Relaxed structures from a DFT study of NF3 adsorbed on bare Co(0001)

They can include metastable forms and reference structures, such as a clean host or a free molecule. Learned potentials proposed many of the starting structures, and made any amorphous part.

A slab (64 Co, 3 F and 1 N atoms, net moment 115.4 μB), relaxed in r2SCAN+rVV10 with the first 32 atoms held:
68
Lattice="9.8533 0 0 -4.9267 8.5332 0 0 0 23" pbc="T T F"
Co 0 1.422 5
Co 2.463 1.422 5
Co 4.927 1.422 5
Co 7.39 1.422 5
Co -1.232 3.555 5
Co 1.232 3.555 5
Co 3.695 3.555 5
Co 6.158 3.555 5
Co -2.463 5.689 5
Co 0 5.689 5
Co 2.463 5.689 5
Co 4.927 5.689 5
Co -3.695 7.822 5
Co -1.232 7.822 5
Co 1.232 7.822 5
Co 3.695 7.822 5
Co 1.232 0.711 7.001
Co 3.695 0.711 7.001
Co 6.158 0.711 7.001
Co 8.622 0.711 7.001
Co 0 2.844 7.001
Co 2.463 2.844 7.001
Co 4.927 2.844 7.001
Co 7.39 2.844 7.001
Co -1.232 4.978 7.001
Co 1.232 4.978 7.001
Co 3.695 4.978 7.001
Co 6.158 4.978 7.001
Co -2.463 7.111 7.001
Co 0 7.111 7.001
Co 2.463 7.111 7.001
Co 4.927 7.111 7.001
Co -0.024 1.436 9.093
Co 2.402 1.437 9.096
Co 4.882 1.45 9.053
Co 7.349 1.448 9.055
Co -1.275 3.579 9.053
Co 1.19 3.586 9.054
Co 3.653 3.578 9.054
Co 6.116 3.58 9.066
Co -2.509 5.715 9.055
Co -0.043 5.714 9.06
Co 2.421 5.714 9.059
Co 4.887 5.714 9.052
Co -1.271 7.845 9.056
Co 1.188 7.847 9.06
Co 3.647 7.845 9.054
Co -3.738 7.869 9.096
Co 3.675 0.731 10.972
Co 6.121 0.732 10.983
Co 8.571 0.731 10.976
Co -0.042 2.882 10.971
Co 2.434 2.882 10.978
Co 4.891 2.866 10.987
Co 7.353 2.867 10.987
Co -1.267 4.999 10.983
Co 1.195 5.002 10.984
Co 3.658 5.001 10.983
Co 6.121 4.999 10.987
Co -2.491 7.121 10.977
Co -0.034 7.132 10.984
Co 2.425 7.131 10.984
Co 4.879 7.118 10.972
Co 1.194 0.734 11.197
N 1.192 0.735 13.185
F -0.041 0.573 13.828
F 1.669 1.884 13.828
F -2.979 8.281 13.829

A slab (64 Co, 3 F and 1 N atoms, net moment 115.4 μB), relaxed in r2SCAN+rVV10 with the first 32 atoms held:
68
Lattice="9.8533 0 0 -4.9267 8.5332 0 0 0 23" pbc="T T F"
Co 0 1.422 5
Co 2.463 1.422 5
Co 4.927 1.422 5
Co 7.39 1.422 5
Co -1.232 3.555 5
Co 1.232 3.555 5
Co 3.695 3.555 5
Co 6.158 3.555 5
Co -2.463 5.689 5
Co 0 5.689 5
Co 2.463 5.689 5
Co 4.927 5.689 5
Co -3.695 7.822 5
Co -1.232 7.822 5
Co 1.232 7.822 5
Co 3.695 7.822 5
Co 1.232 0.711 7.001
Co 3.695 0.711 7.001
Co 6.158 0.711 7.001
Co 8.622 0.711 7.001
Co 0 2.844 7.001
Co 2.463 2.844 7.001
Co 4.927 2.844 7.001
Co 7.39 2.844 7.001
Co -1.232 4.978 7.001
Co 1.232 4.978 7.001
Co 3.695 4.978 7.001
Co 6.158 4.978 7.001
Co -2.463 7.111 7.001
Co 0 7.111 7.001
Co 2.463 7.111 7.001
Co 4.927 7.111 7.001
Co -0.042 1.443 9.054
Co 4.886 1.443 9.053
Co 7.349 1.445 9.066
Co 2.422 1.451 9.054
Co -1.276 3.579 9.054
Co 1.189 3.579 9.059
Co 3.653 3.579 9.058
Co 6.12 3.579 9.053
Co -2.506 5.733 9.096
Co -0.039 5.71 9.056
Co 2.421 5.712 9.059
Co 4.88 5.709 9.054
Co -3.718 7.834 9.092
Co -1.292 7.835 9.096
Co 1.188 7.847 9.054
Co 3.655 7.847 9.054
Co 1.191 0.745 10.974
Co 3.667 0.746 10.976
Co 6.124 0.731 10.988
Co 8.586 0.73 10.987
Co -0.034 2.864 10.983
Co 2.428 2.866 10.983
Co 4.891 2.864 10.982
Co 7.355 2.863 10.988
Co -1.258 4.984 10.975
Co 1.198 4.996 10.983
Co 3.658 4.995 10.983
Co 6.113 4.982 10.975
Co -0.019 7.129 10.975
Co 2.428 7.129 10.983
Co 4.876 7.128 10.974
Co -2.499 7.13 11.196
N -2.501 7.131 13.2
F -3.586 6.523 13.84
F -1.433 6.496 13.842
F -2.485 8.374 13.84

A slab (64 Co, 3 F and 1 N atoms, net moment 116.9 μB), relaxed in r2SCAN+rVV10 with the first 32 atoms held:
68
Lattice="9.8533 0 0 -4.9267 8.5332 0 0 0 23" pbc="T T F"
Co 0 1.422 5
Co 2.463 1.422 5
Co 4.927 1.422 5
Co 7.39 1.422 5
Co -1.232 3.555 5
Co 1.232 3.555 5
Co 3.695 3.555 5
Co 6.158 3.555 5
Co -2.463 5.689 5
Co 0 5.689 5
Co 2.463 5.689 5
Co 4.927 5.689 5
Co -3.695 7.822 5
Co -1.232 7.822 5
Co 1.232 7.822 5
Co 3.695 7.822 5
Co 1.232 0.711 7.001
Co 3.695 0.711 7.001
Co 6.158 0.711 7.001
Co 8.622 0.711 7.001
Co 0 2.844 7.001
Co 2.463 2.844 7.001
Co 4.927 2.844 7.001
Co 7.39 2.844 7.001
Co -1.232 4.978 7.001
Co 1.232 4.978 7.001
Co 3.695 4.978 7.001
Co 6.158 4.978 7.001
Co -2.463 7.111 7.001
Co 0 7.111 7.001
Co 2.463 7.111 7.001
Co 4.927 7.111 7.001
Co -0.017 1.432 9.025
Co 7.369 1.435 9.021
Co -1.253 3.568 9.021
Co 1.223 3.56 9.021
Co 3.687 7.827 9.021
Co 2.461 1.429 9.058
Co 4.898 1.452 9.054
Co 3.67 3.591 9.094
Co 6.119 3.578 9.058
Co -2.503 5.699 9.054
Co -0.029 5.721 9.089
Co 2.448 5.697 9.102
Co 4.883 5.693 9.094
Co -3.702 7.82 9.058
Co -1.241 7.827 9.094
Co 1.189 7.831 9.089
Co 1.185 0.738 10.932
Co 8.605 0.748 10.944
Co 6.165 0.767 10.942
Co -0.04 2.841 10.944
Co 7.355 2.865 10.938
Co -1.277 4.943 10.942
Co 3.68 0.727 11.02
Co 2.392 2.819 11.007
Co 4.933 2.82 11.022
Co 1.141 4.894 11.033
Co 6.183 4.985 11.022
Co -2.485 7.116 11.02
Co 2.49 7.231 11.033
Co 4.913 7.186 11.007
Co 3.615 5.024 11.203
Co 0.059 7.077 11.283
N 1.505 6.242 12.099
F 3.658 3.41 12.461
F 5.034 5.793 12.461
F -1.361 7.897 12.502

A slab (64 Co, 3 F and 1 N atoms, net moment 104.9 μB), relaxed in rev-vdW-DF2 with the first 32 atoms held:
68
Lattice="9.8918 0 0 -4.9459 8.5665 0 0 0 23.0897" pbc="T T F"
Co 0 1.428 5.019
Co 2.473 1.428 5.019
Co 4.946 1.428 5.019
Co 7.419 1.428 5.019
Co -1.237 3.569 5.019
Co 1.237 3.569 5.019
Co 3.709 3.569 5.019
Co 6.182 3.569 5.019
Co -2.473 5.711 5.019
Co 0 5.711 5.019
Co 2.473 5.711 5.019
Co 4.946 5.711 5.019
Co -3.709 7.853 5.019
Co -1.237 7.853 5.019
Co 1.237 7.853 5.019
Co 3.709 7.853 5.019
Co 1.237 0.714 7.028
Co 3.709 0.714 7.028
Co 6.182 0.714 7.028
Co 8.656 0.714 7.028
Co 0 2.855 7.028
Co 2.473 2.855 7.028
Co 4.946 2.855 7.028
Co 7.419 2.855 7.028
Co -1.237 4.997 7.028
Co 1.237 4.997 7.028
Co 3.709 4.997 7.028
Co 6.182 4.997 7.028
Co -2.473 7.139 7.028
Co 0 7.139 7.028
Co 2.473 7.139 7.028
Co 4.946 7.139 7.028
Co 0.005 1.419 9.063
Co 2.48 1.42 9.052
Co 4.952 1.427 9.066
Co 7.422 1.418 9.06
Co -1.232 3.567 9.055
Co 1.243 3.566 9.056
Co 3.72 3.567 9.091
Co 6.187 3.564 9.087
Co -2.473 5.721 9.087
Co 0.007 5.705 9.056
Co 2.485 5.702 9.066
Co 4.948 5.698 9.082
Co -3.686 7.838 9.076
Co -1.239 7.838 9.071
Co 1.24 7.844 9.059
Co 3.716 7.846 9.058
Co 1.23 0.734 10.996
Co 3.715 0.719 10.988
Co 6.191 0.707 11
Co 8.656 0.71 11.005
Co 2.447 2.837 10.989
Co 7.458 2.825 10.994
Co 0.006 2.853 11.002
Co -1.213 4.969 10.991
Co 1.242 4.989 10.997
Co 6.211 4.976 11.038
Co 0.019 7.131 10.997
Co 2.476 7.138 10.999
Co 4.939 7.173 10.983
Co 4.949 2.819 11.07
Co 3.684 5.012 11.071
Co -2.469 7.138 11.184
F 4.934 4.294 12.526
N -2.5 7.119 12.957
F -2.06 6.117 13.844
F -3.003 8.088 13.849

A slab (64 Co, 3 F and 1 N atoms, net moment 105.4 μB), relaxed in vdW-DF2 with the first 32 atoms held:
68
Lattice="10.2031 0 0 -5.1016 8.8362 0 0 0 23.8165" pbc="T T F"
Co 0 1.472 5.178
Co 2.55 1.472 5.178
Co 5.102 1.472 5.178
Co 7.652 1.472 5.178
Co -1.276 3.681 5.178
Co 1.276 3.681 5.178
Co 3.826 3.681 5.178
Co 6.377 3.681 5.178
Co -2.55 5.891 5.178
Co 0 5.891 5.178
Co 2.55 5.891 5.178
Co 5.102 5.891 5.178
Co -3.826 8.1 5.178
Co -1.276 8.1 5.178
Co 1.276 8.1 5.178
Co 3.826 8.1 5.178
Co 1.276 0.736 7.25
Co 3.826 0.736 7.25
Co 6.377 0.736 7.25
Co 8.928 0.736 7.25
Co 0 2.945 7.25
Co 2.55 2.945 7.25
Co 5.102 2.945 7.25
Co 7.652 2.945 7.25
Co -1.276 5.155 7.25
Co 1.276 5.155 7.25
Co 3.826 5.155 7.25
Co 6.377 5.155 7.25
Co -2.55 7.363 7.25
Co 0 7.363 7.25
Co 2.55 7.363 7.25
Co 5.102 7.363 7.25
Co 5.107 1.464 9.332
Co 7.663 1.472 9.309
Co 3.829 3.686 9.345
Co 6.382 3.696 9.338
Co 2.563 5.874 9.344
Co -1.276 8.091 9.303
Co 1.279 8.095 9.333
Co 3.847 8.085 9.335
Co 0.01 1.483 9.367
Co 2.554 1.465 9.368
Co -1.254 3.671 9.367
Co 1.28 3.674 9.419
Co -2.541 5.882 9.364
Co 0.005 5.884 9.368
Co 5.115 5.888 9.36
Co -3.819 8.098 9.365
Co 8.892 0.725 11.308
Co 6.431 0.759 11.318
Co 5.123 2.905 11.304
Co 7.63 2.914 11.311
Co 2.531 7.389 11.304
Co 1.195 0.706 11.37
Co 3.874 0.794 11.384
Co 2.636 2.942 11.403
Co -1.335 5.09 11.37
Co 3.761 5.111 11.388
Co 6.435 5.111 11.398
Co 1.319 5.219 11.402
Co -2.563 7.347 11.38
Co 0.075 7.365 11.385
Co 5.095 7.431 11.395
Co -0.051 2.908 11.549
N -1.257 8.112 12.317
F 5.079 5.875 12.82
F 1.415 2.122 12.886
F 0.001 4.582 12.886

The free adsorbate (3 F and 1 N atoms), relaxed in rev-vdW-DF2:
4
pbc="F F F"
N 0.248 -0.375 -0.127
F -1.121 -0.575 0.079
F 0.627 0.247 1.067
F 0.246 0.702 -1.02

The free adsorbate (3 F and 1 N atoms), relaxed in vdW-DF2:
4
pbc="F F F"
N 0.255 -0.385 -0.13
F -1.146 -0.587 0.081
F 0.64 0.254 1.091
F 0.251 0.719 -1.042

A slab (64 Co, 3 F and 1 N atoms, net moment 103.9 μB), relaxed in rev-vdW-DF2 with the first 32 atoms held:
68
Lattice="9.8918 0 0 -4.9459 8.5665 0 0 0 23.0897" pbc="T T F"
Co 0 1.428 5.019
Co 2.473 1.428 5.019
Co 4.946 1.428 5.019
Co 7.419 1.428 5.019
Co -1.237 3.569 5.019
Co 1.237 3.569 5.019
Co 3.709 3.569 5.019
Co 6.182 3.569 5.019
Co -2.473 5.711 5.019
Co 0 5.711 5.019
Co 2.473 5.711 5.019
Co 4.946 5.711 5.019
Co -3.709 7.853 5.019
Co -1.237 7.853 5.019
Co 1.237 7.853 5.019
Co 3.709 7.853 5.019
Co 1.237 0.714 7.028
Co 3.709 0.714 7.028
Co 6.182 0.714 7.028
Co 8.656 0.714 7.028
Co 0 2.855 7.028
Co 2.473 2.855 7.028
Co 4.946 2.855 7.028
Co 7.419 2.855 7.028
Co -1.237 4.997 7.028
Co 1.237 4.997 7.028
Co 3.709 4.997 7.028
Co 6.182 4.997 7.028
Co -2.473 7.139 7.028
Co 0 7.139 7.028
Co 2.473 7.139 7.028
Co 4.946 7.139 7.028
Co 0 1.428 9.048
Co 7.422 1.428 9.034
Co -1.235 3.566 9.034
Co 1.246 3.558 9.042
Co 3.724 7.851 9.042
Co 2.485 1.427 9.07
Co 4.94 1.43 9.061
Co 3.714 3.573 9.088
Co 6.175 3.574 9.072
Co -2.478 5.714 9.061
Co 0.005 5.717 9.069
Co 2.496 5.698 9.089
Co 4.945 5.705 9.088
Co -3.703 7.843 9.07
Co -1.227 7.847 9.068
Co 1.233 7.845 9.069
Co 1.2 0.735 10.972
Co 3.71 0.71 11.021
Co 8.65 0.727 10.985
Co 6.218 0.755 10.966
Co 2.42 2.84 11.024
Co 4.979 2.809 11.041
Co -0.014 2.853 10.985
Co 7.42 2.855 10.976
Co -1.254 4.946 10.966
Co 6.239 4.991 11.042
Co -2.469 7.141 11.021
Co 4.933 7.192 11.024
Co 1.173 4.961 11.059
Co 3.694 5.006 11.119
Co 2.472 7.212 11.059
Co 0.035 7.119 11.177
N 1.393 6.334 12.104
F 3.697 3.404 12.49
F 5.083 5.805 12.49
F -1.362 7.925 12.534

A slab (64 Co, 3 F and 1 N atoms, net moment 105.9 μB), relaxed in vdW-DF2 with the first 32 atoms held:
68
Lattice="10.2031 0 0 -5.1016 8.8362 0 0 0 23.8165" pbc="T T F"
Co 0 1.472 5.178
Co 2.55 1.472 5.178
Co 5.102 1.472 5.178
Co 7.652 1.472 5.178
Co -1.276 3.681 5.178
Co 1.276 3.681 5.178
Co 3.826 3.681 5.178
Co 6.377 3.681 5.178
Co -2.55 5.891 5.178
Co 0 5.891 5.178
Co 2.55 5.891 5.178
Co 5.102 5.891 5.178
Co -3.826 8.1 5.178
Co -1.276 8.1 5.178
Co 1.276 8.1 5.178
Co 3.826 8.1 5.178
Co 1.276 0.736 7.25
Co 3.826 0.736 7.25
Co 6.377 0.736 7.25
Co 8.928 0.736 7.25
Co 0 2.945 7.25
Co 2.55 2.945 7.25
Co 5.102 2.945 7.25
Co 7.652 2.945 7.25
Co -1.276 5.155 7.25
Co 1.276 5.155 7.25
Co 3.826 5.155 7.25
Co 6.377 5.155 7.25
Co -2.55 7.363 7.25
Co 0 7.363 7.25
Co 2.55 7.363 7.25
Co 5.102 7.363 7.25
Co 0.008 1.468 9.328
Co 5.103 1.473 9.349
Co 7.663 1.469 9.313
Co -1.267 3.674 9.313
Co 1.294 3.668 9.326
Co -2.551 5.89 9.349
Co 3.848 8.09 9.326
Co 2.573 1.468 9.36
Co 3.839 3.683 9.382
Co 6.374 3.683 9.361
Co 0.012 5.898 9.363
Co 2.584 5.872 9.384
Co 5.107 5.879 9.382
Co -3.811 8.083 9.36
Co -1.256 8.089 9.362
Co 1.275 8.085 9.363
Co 1.24 0.757 11.307
Co 6.429 0.776 11.303
Co 8.931 0.75 11.325
Co -0.011 2.936 11.325
Co 7.663 2.939 11.312
Co -1.284 5.089 11.303
Co 3.832 0.739 11.366
Co 2.481 2.914 11.375
Co 5.165 2.877 11.394
Co 1.208 5.098 11.418
Co 6.468 5.133 11.394
Co -2.55 7.357 11.366
Co 2.566 7.45 11.418
Co 5.093 7.439 11.375
Co 3.808 5.165 11.479
Co 0.049 7.335 11.586
N 1.468 6.516 12.452
F 3.827 3.497 12.847
F 5.262 5.982 12.847
F -1.404 8.174 12.905
